Relaxed structures from a DFT study of Bi on P's site in free-standing monolayer phosphorene

They can include metastable forms and reference structures, such as a clean host or a free molecule. Learned potentials proposed many of the starting structures, and made any amorphous part.

A slab (BiP255), relaxed in r2SCAN+rVV10:
256
Lattice="26.3023 0 0 0 36.6953 0 0 0 18" pbc="T T F"
P 8.223 2.723 7.613
P 11.508 2.724 7.572
P 14.794 2.724 7.572
P 18.079 2.723 7.613
P 6.573 4.188 7.643
P 9.864 4.195 7.591
P 13.151 4.195 7.574
P 16.438 4.194 7.591
P 19.729 4.188 7.642
P 4.934 7.291 7.626
P 8.22 7.305 7.595
P 11.508 7.31 7.58
P 14.795 7.31 7.58
P 18.082 7.305 7.595
P 21.369 7.291 7.626
P 0 8.74 7.635
P 3.277 8.746 7.623
P 23.025 8.746 7.622
P 6.572 8.77 7.594
P 9.862 8.777 7.582
P 13.151 8.781 7.576
P 16.441 8.778 7.582
P 19.731 8.77 7.594
P 1.643 11.873 7.588
P 4.93 11.879 7.58
P 8.219 11.886 7.574
P 11.507 11.889 7.571
P 14.795 11.889 7.571
P 18.083 11.886 7.574
P 21.372 11.879 7.58
P 24.659 11.873 7.587
P 0 13.344 7.577
P 3.285 13.346 7.575
P 23.018 13.346 7.575
P 6.572 13.352 7.571
P 9.862 13.358 7.569
P 13.151 13.36 7.569
P 16.44 13.358 7.569
P 19.73 13.352 7.571
P 1.644 16.466 7.566
P 4.932 16.467 7.567
P 8.219 16.469 7.568
P 11.507 16.47 7.57
P 14.795 16.47 7.569
P 18.083 16.469 7.568
P 21.371 16.467 7.566
P 24.659 16.466 7.566
P 0 17.936 7.566
P 3.287 17.937 7.567
P 6.575 17.938 7.569
P 9.863 17.939 7.571
P 13.151 17.94 7.572
P 16.44 17.939 7.571
P 19.728 17.938 7.568
P 23.015 17.937 7.566
P 1.644 21.052 7.57
P 4.932 21.052 7.573
P 8.22 21.051 7.576
P 11.507 21.051 7.578
P 14.795 21.051 7.578
P 18.083 21.051 7.576
P 21.37 21.052 7.572
P 24.658 21.052 7.57
P 0 22.522 7.575
P 3.288 22.522 7.576
P 6.576 22.521 7.579
P 9.864 22.521 7.582
P 13.151 22.52 7.583
P 16.439 22.521 7.581
P 19.726 22.521 7.578
P 23.014 22.522 7.576
P 1.644 25.637 7.587
P 4.932 25.635 7.589
P 8.22 25.631 7.589
P 11.507 25.63 7.59
P 14.795 25.63 7.59
P 18.082 25.631 7.589
P 21.371 25.635 7.588
P 24.658 25.637 7.587
P 0 27.107 7.597
P 3.289 27.106 7.597
P 6.577 27.103 7.595
P 9.864 27.101 7.593
P 13.151 27.1 7.593
P 16.438 27.101 7.593
P 19.725 27.103 7.595
P 23.014 27.106 7.597
P 1.648 30.225 7.62
P 4.935 30.216 7.614
P 8.218 30.216 7.605
P 11.507 30.208 7.596
P 14.795 30.208 7.596
P 18.085 30.216 7.605
P 21.368 30.216 7.614
P 24.654 30.225 7.62
P 0 31.692 7.634
P 3.296 31.692 7.644
P 6.576 31.69 7.618
P 9.865 31.681 7.602
P 13.151 31.677 7.593
P 16.437 31.68 7.601
P 19.726 31.689 7.618
P 23.006 31.692 7.643
P 8.22 34.794 7.61
P 11.507 34.792 7.584
P 14.795 34.792 7.585
P 18.082 34.794 7.611
P 6.588 36.276 7.646
P 9.866 36.264 7.587
P 13.151 36.262 7.57
P 16.436 36.264 7.586
P 19.714 36.276 7.646
P 4.945 2.707 7.694
P 21.358 2.707 7.694
P 3.276 4.155 7.727
P 23.026 4.156 7.727
P 1.64 7.267 7.67
P 24.662 7.267 7.669
P 1.666 34.827 7.669
P 4.917 34.84 7.688
P 21.385 34.84 7.688
P 24.636 34.827 7.669
P 0 4.114 7.825
P 0 36.251 7.841
P 3.289 36.324 7.757
P 23.014 36.323 7.757
P 1.654 2.661 7.903
P 24.649 2.661 7.902
P 6.661 0.404 9.731
P 9.899 0.411 9.672
P 13.151 0.41 9.653
P 16.403 0.411 9.671
P 19.642 0.404 9.731
P 8.276 1.886 9.699
P 11.525 1.884 9.656
P 14.778 1.884 9.656
P 18.026 1.886 9.699
P 6.596 5.03 9.726
P 9.876 5.02 9.681
P 13.151 5.016 9.666
P 16.427 5.02 9.681
P 19.706 5.03 9.726
P 4.96 6.51 9.729
P 8.24 6.496 9.692
P 11.515 6.49 9.672
P 14.788 6.489 9.671
P 18.063 6.496 9.691
P 21.343 6.51 9.729
P 0 9.603 9.708
P 3.291 9.602 9.7
P 6.58 9.604 9.68
P 9.866 9.604 9.67
P 13.151 9.604 9.666
P 16.436 9.604 9.67
P 19.722 9.604 9.68
P 23.012 9.602 9.699
P 1.646 11.071 9.686
P 4.935 11.072 9.676
P 8.223 11.074 9.668
P 11.509 11.075 9.664
P 14.794 11.075 9.664
P 18.08 11.074 9.668
P 21.368 11.072 9.676
P 24.657 11.071 9.686
P 0 14.178 9.663
P 3.287 14.178 9.662
P 6.575 14.178 9.661
P 9.863 14.179 9.66
P 13.151 14.18 9.66
P 16.44 14.179 9.66
P 19.728 14.178 9.66
P 23.015 14.178 9.662
P 1.644 15.647 9.658
P 4.931 15.647 9.658
P 8.218 15.648 9.659
P 11.507 15.649 9.66
P 14.796 15.649 9.66
P 18.084 15.648 9.659
P 21.372 15.647 9.658
P 24.659 15.647 9.658
P 0 18.756 9.657
P 3.287 18.756 9.658
P 6.574 18.756 9.661
P 9.862 18.756 9.664
P 13.151 18.756 9.665
P 16.44 18.756 9.663
P 19.728 18.756 9.661
P 23.016 18.756 9.658
P 1.643 20.226 9.659
P 4.93 20.226 9.662
P 8.218 20.226 9.665
P 11.507 20.226 9.668
P 14.796 20.226 9.667
P 18.084 20.226 9.665
P 21.372 20.226 9.661
P 24.659 20.226 9.659
P 0 23.336 9.668
P 3.287 23.336 9.67
P 6.575 23.336 9.672
P 9.863 23.335 9.675
P 13.151 23.335 9.676
P 16.439 23.335 9.675
P 19.727 23.335 9.672
P 23.015 23.336 9.669
P 1.644 24.806 9.674
P 4.931 24.805 9.676
P 8.219 24.805 9.678
P 11.507 24.805 9.679
P 14.795 24.805 9.679
P 18.083 24.805 9.678
P 21.371 24.805 9.676
P 24.659 24.806 9.673
P 0 27.914 9.693
P 3.29 27.915 9.692
P 6.581 27.913 9.691
P 9.865 27.917 9.686
P 13.151 27.916 9.686
P 16.437 27.917 9.686
P 19.722 27.913 9.69
P 23.012 27.915 9.692
P 1.644 29.384 9.701
P 4.937 29.382 9.699
P 8.222 29.386 9.693
P 11.509 29.387 9.687
P 14.794 29.387 9.687
P 18.081 29.386 9.693
P 21.365 29.382 9.699
P 24.658 29.383 9.701
P 0 32.49 9.729
P 3.317 32.476 9.75
P 6.594 32.499 9.715
P 9.876 32.502 9.692
P 13.151 32.505 9.682
P 16.427 32.502 9.692
P 19.708 32.499 9.714
P 22.986 32.476 9.75
P 1.665 33.939 9.718
P 24.637 33.939 9.718
P 8.234 33.972 9.701
P 11.513 33.977 9.679
P 14.79 33.977 9.68
P 18.068 33.971 9.702
P 5.044 1.878 9.78
P 21.258 1.878 9.78
P 3.319 5.043 9.79
P 22.984 5.042 9.79
P 1.661 6.503 9.783
P 24.641 6.503 9.783
P 4.949 33.965 9.759
P 21.353 33.965 9.759
P 3.391 0.448 9.869
P 22.911 0.448 9.869
P 0 5.043 9.857
P 1.863 2.014 10.03
P 24.44 2.014 10.029
Bi 0 0.21 10.434
